Relaxed point defects in Zn2SnSiP4 (I-4)

Each is one defect in a periodic cell, named by the atoms that it adds and removes. Nearby atoms may have rearranged, and its site needn't be the most stable one. Unless it was free, the lattice is the bulk crystal's, which may come from another functional.

One interstitial Ag atom (AgP24Si6Sn6Zn12, charge +1), relaxed in HSE06:
49
Lattice="2.756 -8.2679 -5.4499 2.756 8.2679 -5.4499 8.2679 -2.756 5.4499" pbc="T T T"
Zn 5.519 -0.008 -10.878
Zn 5.464 -2.718 -8.201
Zn 5.519 2.75 -8.156
Si 8.225 -0.056 -8.11
P 6.971 -4.151 -6.959
P 4.036 -1.379 -6.865
P 9.55 -1.398 -6.894
P 7.007 1.361 -6.877
P 4.023 4.133 -6.896
Sn 5.37 -5.537 -5.457
Zn 2.753 -2.748 -5.431
Zn 8.3 -2.736 -5.429
Sn 5.537 -0.019 -5.429
Sn 11.035 -0.021 -5.435
Zn 2.787 2.746 -5.439
Zn 8.283 2.736 -5.435
Ag 8.262 -5.529 -5.274
P 6.776 -7.073 -3.977
P 4.124 -4.007 -3.973
P 9.777 -3.995 -3.958
P 6.895 -1.519 -3.985
P 12.422 -1.494 -3.98
P 4.157 1.47 -4.008
P 9.675 1.484 -3.995
P 6.901 4.026 -4.022
P 4.142 6.979 -3.996
Zn 8.344 -0.072 -2.767
Si 5.531 2.752 -2.789
Si 5.521 -2.766 -2.713
Si 11.089 -2.724 -2.655
Zn 2.763 -0.005 -2.742
Zn 8.267 -5.531 -2.604
P 4.247 -1.389 -1.471
P 1.224 1.343 -1.492
P 6.841 1.373 -1.515
P 9.811 4.15 -1.487
P 9.779 -6.916 -1.425
P 6.767 -4.128 -1.432
P 9.786 -1.387 -1.42
Sn 2.763 -2.758 -0.012
Sn 8.275 -2.763 0.004
Zn 5.507 -0.056 -0.007
Sn 8.417 2.757 -0.009
P 9.644 -4.249 1.449
P 6.899 -1.269 1.441
P 9.671 1.224 1.476
Si 8.297 -5.521 2.722
Zn 5.518 -2.763 2.708
Si 8.25 -0.007 2.721

One interstitial Ag atom (AgP24Si6Sn6Zn12, atomic moments summing to 0.5 μB), relaxed in HSE06:
49
Lattice="2.756 -8.2679 -5.4499 2.756 8.2679 -5.4499 8.2679 -2.756 5.4499" pbc="T T T"
Si 8.234 -0.028 -8.191
Zn 5.497 2.737 -8.197
Zn 5.522 -2.791 -8.136
P 7.03 -4.22 -6.905
P 4.019 -1.382 -6.908
P 9.519 -1.388 -6.936
P 6.99 1.351 -6.918
P 3.991 4.13 -6.948
Sn 5.453 -5.531 -5.46
Zn 8.217 -2.655 -5.458
Sn 5.48 0.003 -5.453
Sn 11.013 -0.024 -5.465
Sn 5.483 5.482 -5.484
Zn 8.22 2.733 -5.435
P 4.043 1.487 -4.091
P 6.85 -7.04 -4.028
P 4.106 -4.025 -4.015
P 6.834 -1.488 -3.996
P 12.4 -1.517 -4.029
P 9.647 1.472 -4.034
P 6.818 3.979 -4.015
P 4.115 6.958 -4.006
P 9.423 -3.757 -3.679
Zn 2.73 -0.011 -2.771
Zn 8.319 -0.041 -2.764
Si 5.466 2.636 -2.807
Zn 8.227 5.474 -2.773
Si 5.469 -2.765 -2.737
Si 11.059 -2.695 -2.655
Zn 8.165 -5.555 -2.605
P 6.773 1.321 -1.597
P 9.806 4.148 -1.57
P 9.752 -6.921 -1.457
P 4.196 -1.405 -1.484
P 1.244 1.362 -1.475
P 6.686 -4.118 -1.418
P 9.747 -1.366 -1.419
Zn 5.511 -0.02 -0.092
Zn 11.015 -5.507 -0.022
Sn 8.231 -2.754 -0.012
Zn 0.022 -0.019 -0.035
Zn 10.987 0.037 -0.044
Ag 6.179 2.898 0.065
Sn 8.78 3.235 0.525
P 9.632 -4.252 1.399
P 6.848 -1.268 1.427
P 9.688 1.161 1.537
Si 8.273 -5.52 2.663
Si 8.227 -0.038 2.722

One interstitial Ag atom (AgP24Si6Sn6Zn12, charge -1), relaxed in HSE06:
49
Lattice="2.756 -8.2679 -5.4499 2.756 8.2679 -5.4499 8.2679 -2.756 5.4499" pbc="T T T"
Si 8.22 -0.036 -8.2
Zn 5.483 2.729 -8.197
Zn 5.532 -2.854 -8.109
P 9.528 -1.392 -6.962
P 3.981 4.132 -6.959
P 7.052 -4.226 -6.887
P 4.01 -1.394 -6.93
P 6.967 1.332 -6.916
Sn 5.486 -5.539 -5.457
Zn 8.207 -2.643 -5.498
Sn 11.002 -0.022 -5.472
Sn 5.468 5.479 -5.487
Sn 5.44 -0.007 -5.444
Zn 8.185 2.721 -5.418
P 4.022 1.506 -4.105
P 6.854 -7.058 -4.018
P 4.105 -4.045 -4.024
P 6.824 -1.491 -4.012
P 12.396 -1.516 -4.049
P 9.642 1.469 -4.035
P 6.79 3.975 -4.004
P 4.091 6.95 -4.008
P 9.215 -3.651 -3.586
Zn 2.737 -0.018 -2.79
Si 5.446 2.624 -2.79
Zn 8.252 5.447 -2.775
Si 5.468 -2.782 -2.744
Si 11.026 -2.75 -2.725
Zn 8.284 -0.03 -2.741
Zn 8.154 -5.572 -2.612
P 6.748 1.34 -1.57
P 9.815 4.119 -1.575
P 9.755 -6.935 -1.471
P 4.196 -1.416 -1.489
P 1.273 1.367 -1.482
P 6.649 -4.142 -1.395
P 9.744 -1.38 -1.445
Zn 0.036 0.004 -0.071
Zn 5.509 -0.013 -0.092
Zn 10.96 0.027 -0.073
Zn 11.021 -5.518 -0.04
Sn 8.224 -2.757 -0.032
Ag 6.451 2.996 0.099
Sn 9.007 3.429 0.744
P 9.638 -4.257 1.37
P 6.842 -1.276 1.423
P 9.685 1.132 1.516
Si 8.272 -5.505 2.647
Si 8.244 -0.048 2.704
